Relaxed surfaces of Hf2TiN3 (I4/mmm)

Miller indices refer to the conventional cell with roughly a = 3.2 Å, c = 13.4 Å. A slab's termination, or an adsorbate's site, needn't be the most stable one. Unless it was free, the lattice is the bulk crystal's, which may come from another functional.

A (110) slab (8 Hf, 12 N and 4 Ti atoms), relaxed in RPBE:
24
Lattice="4.4913 0 0 -2.2456 6.7764 0 0 0 21.7369" pbc="T T F"
N 0 2.243 7.448
N 2.246 4.534 7.448
N 2.246 0 7.478
Hf 2.246 2.18 7.581
Hf 0 4.596 7.581
Ti 0 0 7.713
N 2.246 2.261 9.697
N 0 4.515 9.697
N 0 0 9.79
Ti 2.246 0 9.772
Hf 0 2.165 9.769
Hf 2.246 4.611 9.769
N 2.246 0 11.947
Ti 0 0 11.964
Hf 2.246 2.165 11.968
N 0 2.261 12.039
N 2.246 4.515 12.039
Hf 0 4.611 11.968
Ti 2.246 0 14.024
Hf 0 2.18 14.156
Hf 2.246 4.596 14.156
N 0 0 14.259
N 2.246 2.243 14.289
N 0 4.534 14.289

A (110) slab with O added as an adsorbate (16 Hf, 24 N, 1 O and 8 Ti atoms), relaxed in RPBE with the first 24 atoms held:
49
Lattice="2.2456 6.7764 0 -8.9825 0 0 0 0 21.7369" pbc="T T F"
N -6.737 0 6.228
N -2.246 0 6.228
N -4.491 2.243 6.198
N 0 2.243 6.198
N -6.737 4.534 6.198
N -2.246 4.534 6.198
Hf -6.737 2.18 6.331
Hf -2.246 2.18 6.331
Hf -4.491 4.596 6.331
Hf 0 4.596 6.331
Ti -4.491 0 6.463
Ti 0 0 6.463
N -6.737 2.261 8.447
N -2.246 2.261 8.447
N -4.491 4.515 8.447
N 0 4.515 8.447
Ti -6.737 0 8.522
N -4.491 0 8.54
Ti -2.246 0 8.522
N 0 0 8.54
Hf -4.491 2.165 8.519
Hf 0 2.165 8.519
Hf -6.737 4.611 8.519
Hf -2.246 4.611 8.519
Ti -8.926 0.004 10.646
Ti -2.303 6.772 10.646
N -2.246 0 10.718
Hf -6.735 2.125 10.707
Hf -2.248 2.156 10.71
Hf 0.002 4.621 10.71
Hf -4.494 4.652 10.707
N -6.737 0 10.754
N -4.495 2.254 10.799
N 0.005 2.256 10.791
N -6.733 4.522 10.799
N -2.251 4.521 10.791
Ti -2.246 0 12.757
N -0.023 0.005 12.935
Hf -4.479 2.178 12.902
Hf -0.013 2.184 12.902
Hf -6.749 4.598 12.902
Hf -2.232 4.593 12.902
N -2.222 6.771 12.935
N -2.248 2.242 13.035
N -6.735 2.271 12.991
N -4.493 4.505 12.991
N 0.002 4.534 13.035
Ti -6.737 0 13.417
O -6.737 0 15.072

A (110) slab with O added as an adsorbate (16 Hf, 24 N, 1 O and 8 Ti atoms), relaxed in RPBE with the first 24 atoms held:
49
Lattice="2.2456 6.7764 0 -8.9825 0 0 0 0 21.7369" pbc="T T F"
N -6.737 0 6.228
N -2.246 0 6.228
N -4.491 2.243 6.198
N 0 2.243 6.198
N -6.737 4.534 6.198
N -2.246 4.534 6.198
Hf -6.737 2.18 6.331
Hf -2.246 2.18 6.331
Hf -4.491 4.596 6.331
Hf 0 4.596 6.331
Ti -4.491 0 6.463
Ti 0 0 6.463
N -6.737 2.261 8.447
N -2.246 2.261 8.447
N -4.491 4.515 8.447
N 0 4.515 8.447
Ti -6.737 0 8.522
N -4.491 0 8.54
Ti -2.246 0 8.522
N 0 0 8.54
Hf -4.491 2.165 8.519
Hf 0 2.165 8.519
Hf -6.737 4.611 8.519
Hf -2.246 4.611 8.519
N -6.743 0 10.718
Ti -4.476 0.007 10.724
Ti -0.011 0.034 10.688
Hf -6.794 2.165 10.732
Hf -2.191 2.168 10.723
N -0.001 2.265 10.748
Hf -4.495 4.607 10.715
Hf 0.005 4.566 10.724
N 0.006 6.762 10.727
N -4.493 2.264 10.798
N -6.735 4.526 10.808
N -2.245 4.515 10.795
Ti -2.32 0.012 12.769
Ti -4.42 6.767 12.772
Hf -4.495 2.198 12.907
Hf -6.744 4.615 12.928
Hf -2.24 4.573 12.915
N -6.739 6.749 12.921
N -4.485 0.003 13.001
N -6.711 2.234 12.97
N -2.266 2.252 12.98
N -4.497 4.528 13.025
N 0.006 4.58 12.98
Hf 0.005 2.167 13.49
O 0.011 2.208 15.293

A (110) slab (16 Hf, 24 N and 8 Ti atoms), relaxed in RPBE with the first 24 atoms held:
48
Lattice="2.2456 6.7764 0 -8.9825 0 0 0 0 21.7369" pbc="T T F"
N -6.737 0 6.228
N -2.246 0 6.228
N -4.491 2.243 6.198
N 0 2.243 6.198
N -6.737 4.534 6.198
N -2.246 4.534 6.198
Hf -6.737 2.18 6.331
Hf -2.246 2.18 6.331
Hf -4.491 4.596 6.331
Hf 0 4.596 6.331
Ti -4.491 0 6.463
Ti 0 0 6.463
N -6.737 2.261 8.447
N -2.246 2.261 8.447
N -4.491 4.515 8.447
N 0 4.515 8.447
Ti -6.737 0 8.522
N -4.491 0 8.54
Ti -2.246 0 8.522
N 0 0 8.54
Hf -4.491 2.165 8.519
Hf 0 2.165 8.519
Hf -6.737 4.611 8.519
Hf -2.246 4.611 8.519
Ti -8.981 0 10.704
N -6.737 0 10.694
Ti -4.492 0 10.704
N -2.246 0 10.693
Hf -6.737 2.161 10.717
Hf -2.246 2.161 10.717
Hf -4.491 4.615 10.717
Hf 0.001 4.616 10.717
N -4.492 2.263 10.789
N -0.001 2.263 10.789
N -6.736 4.514 10.789
N -2.245 4.514 10.789
Ti -6.737 0 12.768
Ti -2.246 0 12.767
Hf -4.491 2.179 12.903
Hf -0.001 2.179 12.903
Hf -6.737 4.597 12.903
Hf -2.245 4.598 12.903
N -4.491 0 13.012
N 0 0 13.012
N -6.737 2.243 13.034
N -2.245 2.244 13.035
N -4.492 4.533 13.034
N 0 4.532 13.035
